Relaxed crystal structures

Y3InS6 (Pnnm), relaxed in HSE06:
{"group": "Pnnm", "cell": {"a": 13.465, "b": 16.415, "c": 3.838}, "sites": [["Y", "4g", 0.2484, 0.1078, 0], ["Y", "4g", 0.3105, 0.8546, 0], ["Y", "4g", 0.4613, 0.2758, 0], ["In", "2a", 0, 0, 0], ["In", "2c", 0, 0.5, 0], ["S", "4g", 0.1113, 0.8824, 0], ["S", "4g", 0.1131, 0.2538, 0], ["S", "4g", 0.1821, 0.7135, 0], ["S", "4g", 0.192, 0.4799, 0], ["S", "4g", 0.4041, 0.5867, 0], ["S", "4g", 0.4807, 0.1047, 0]]}

InSe3 (P1), relaxed in HSE06:
{"group": "P1", "cell": {"a": 4.162, "b": 7.446, "c": 9.194, "alpha": 70.06, "beta": 78.64, "gamma": 75.62}, "sites": [["In", "1a", 0, 0, 0], ["In", "1a", 0.4538, 0.7393, 0.3763], ["Se", "1a", 0.0528, 0.665, 0.2152], ["Se", "1a", 0.0855, 0.0334, 0.7096], ["Se", "1a", 0.3469, 0.5316, 0.6616], ["Se", "1a", 0.3203, 0.11, 0.3298], ["Se", "1a", 0.3849, 0.2025, 0.055], ["Se", "1a", 0.8724, 0.7662, 0.7099]]}

Nd2Ga2Se (R-3m), relaxed in HSE06:
{"group": "R-3m", "cell": {"a": 4.225, "c": 23.471}, "sites": [["Nd", "6c", 0, 0, 0.4088], ["Ga", "6c", 0, 0, 0.1773], ["Se", "3a", 0, 0, 0]]}

La3GaSe6 (Cmc21), relaxed in HSE06:
{"group": "Cmc2_1", "cell": {"a": 11.66, "b": 14.483, "c": 7.011}, "sites": [["La", "4a", 0, 0.1017, 0], ["La", "8b", 0.1845, 0.4003, 0.0845], ["Ga", "4a", 0, 0.3021, 0.6285], ["Se", "4a", 0, 0.2837, 0.2861], ["Se", "4a", 0, 0.4586, 0.7646], ["Se", "8b", 0.161, 0.026, 0.2926], ["Se", "8b", 0.1632, 0.2377, 0.7942]]}

Y2TeS2 (Immm), relaxed in HSE06:
{"group": "Immm", "cell": {"a": 4.192, "b": 5.339, "c": 13.486}, "sites": [["Y", "4i", 0, 0, 0.1662], ["Te", "2b", 0, 0.5, 0.5], ["S", "4j", 0.5, 0, 0.2952]]}

Y2TeS2 (Pnma), relaxed in HSE06:
{"group": "Pbnm", "cell": {"a": 10.864, "b": 11.323, "c": 3.92}, "sites": [["Y", "4c", 0.3245, 0.9911, 0.25], ["Y", "4c", 0.4781, 0.315, 0.25], ["S", "4c", 0.8696, 0.0418, 0.25], ["S", "4c", 0.5569, 0.8836, 0.25], ["Te", "4c", 0.1928, 0.2265, 0.25]]}

InSe3 (P2/c), relaxed in HSE06:
{"group": "P2/c", "cell": {"a": 4.175, "b": 5.98, "c": 22.93, "beta": 93.57}, "sites": [["In", "4g", 0.7707, 0.9625, 0.062], ["Se", "4g", 0.2676, 0.229, 0.0438], ["Se", "4g", 0.8732, 0.7066, 0.1488], ["Se", "4g", 0.1354, -0.0157, 0.208]]}
